Relaxed structures from a DFT study of a vacancy of Al in RuAl (Pm-3m)

They can include metastable forms and reference structures, such as a clean host or a free molecule. Learned potentials proposed many of the starting structures, and made any amorphous part.

A periodic cell (Al63Ru64, net moment 5.3 μB), relaxed in r2SCAN:
127
Lattice="11.9307 0 0 0 11.9307 0 0 0 11.9307" pbc="T T T"
Ru 0.084 0.084 0.084
Ru 2.899 0.084 0.084
Ru 0.084 2.899 0.084
Ru 2.899 2.899 0.084
Al 4.557 1.491 1.491
Al 7.457 1.491 1.491
Al 10.357 1.491 1.491
Al 4.477 4.477 1.491
Al 7.457 4.472 1.491
Al 10.436 4.477 1.491
Al 1.491 4.557 1.491
Al 1.491 7.457 1.491
Al 4.472 7.457 1.491
Al 7.457 7.457 1.491
Al 10.442 7.457 1.491
Al 1.491 10.357 1.491
Al 4.477 10.436 1.491
Al 7.457 10.442 1.491
Al 10.436 10.436 1.491
Ru 0.084 0.084 2.899
Ru 2.899 0.084 2.899
Ru 0.084 2.899 2.899
Ru 2.899 2.899 2.899
Ru 5.96 2.989 2.989
Ru 8.953 2.989 2.989
Ru 2.989 5.96 2.989
Ru 5.963 5.963 2.985
Ru 8.95 5.963 2.985
Ru 11.925 5.96 2.989
Ru 2.989 8.953 2.989
Ru 5.963 8.95 2.985
Ru 8.95 8.95 2.985
Ru 11.925 8.953 2.989
Ru 5.96 11.925 2.989
Ru 8.953 11.925 2.989
Al 4.477 1.491 4.477
Al 7.457 1.491 4.472
Al 10.436 1.491 4.477
Al 1.491 4.477 4.477
Al 4.454 4.454 4.454
Al 7.457 4.475 4.475
Al 10.459 4.454 4.454
Al 1.491 7.457 4.472
Al 4.475 7.457 4.475
Al 7.457 7.457 4.473
Al 10.438 7.457 4.475
Al 1.491 10.436 4.477
Al 7.457 10.438 4.475
Al 4.454 10.459 4.454
Al 10.459 10.459 4.454
Al 1.491 1.491 4.557
Ru 2.989 2.989 5.96
Ru 5.963 2.985 5.963
Ru 8.95 2.985 5.963
Ru 11.925 2.989 5.96
Ru 2.985 5.963 5.963
Ru 5.962 5.962 5.962
Ru 8.951 5.962 5.962
Ru 11.928 5.963 5.963
Ru 2.985 8.95 5.963
Ru 5.962 8.951 5.962
Ru 8.951 8.951 5.962
Ru 11.928 8.95 5.963
Ru 2.989 11.925 5.96
Ru 5.963 11.928 5.963
Ru 8.95 11.928 5.963
Ru 11.925 11.925 5.96
Al 1.491 1.491 7.457
Al 4.472 1.491 7.457
Al 7.457 1.491 7.457
Al 10.442 1.491 7.457
Al 1.491 4.472 7.457
Al 4.475 4.475 7.457
Al 7.457 4.473 7.457
Al 10.438 4.475 7.457
Al 1.491 7.457 7.457
Al 4.473 7.457 7.457
Al 7.457 7.457 7.457
Al 10.44 7.457 7.457
Al 1.491 10.442 7.457
Al 4.475 10.438 7.457
Al 7.457 10.44 7.457
Al 10.438 10.438 7.457
Ru 2.989 2.989 8.953
Ru 5.963 2.985 8.95
Ru 8.95 2.985 8.95
Ru 11.925 2.989 8.953
Ru 2.985 5.963 8.95
Ru 5.962 5.962 8.951
Ru 8.951 5.962 8.951
Ru 11.928 5.963 8.95
Ru 2.985 8.95 8.95
Ru 5.962 8.951 8.951
Ru 8.951 8.951 8.951
Ru 11.928 8.95 8.95
Ru 2.989 11.925 8.953
Ru 5.963 11.928 8.95
Ru 8.95 11.928 8.95
Ru 11.925 11.925 8.953
Al 1.491 1.491 10.357
Al 4.477 1.491 10.436
Al 7.457 1.491 10.442
Al 10.436 1.491 10.436
Al 1.491 4.477 10.436
Al 7.457 4.475 10.438
Al 1.491 7.457 10.442
Al 4.475 7.457 10.438
Al 7.457 7.457 10.44
Al 10.438 7.457 10.438
Al 1.491 10.436 10.436
Al 7.457 10.438 10.438
Al 4.454 4.454 10.459
Al 10.459 4.454 10.459
Al 4.454 10.459 10.459
Al 10.459 10.459 10.459
Ru 5.96 2.989 11.925
Ru 8.953 2.989 11.925
Ru 2.989 5.96 11.925
Ru 5.963 5.963 11.928
Ru 8.95 5.963 11.928
Ru 11.925 5.96 11.925
Ru 2.989 8.953 11.925
Ru 5.963 8.95 11.928
Ru 8.95 8.95 11.928
Ru 11.925 8.953 11.925
Ru 5.96 11.925 11.925
Ru 8.953 11.925 11.925
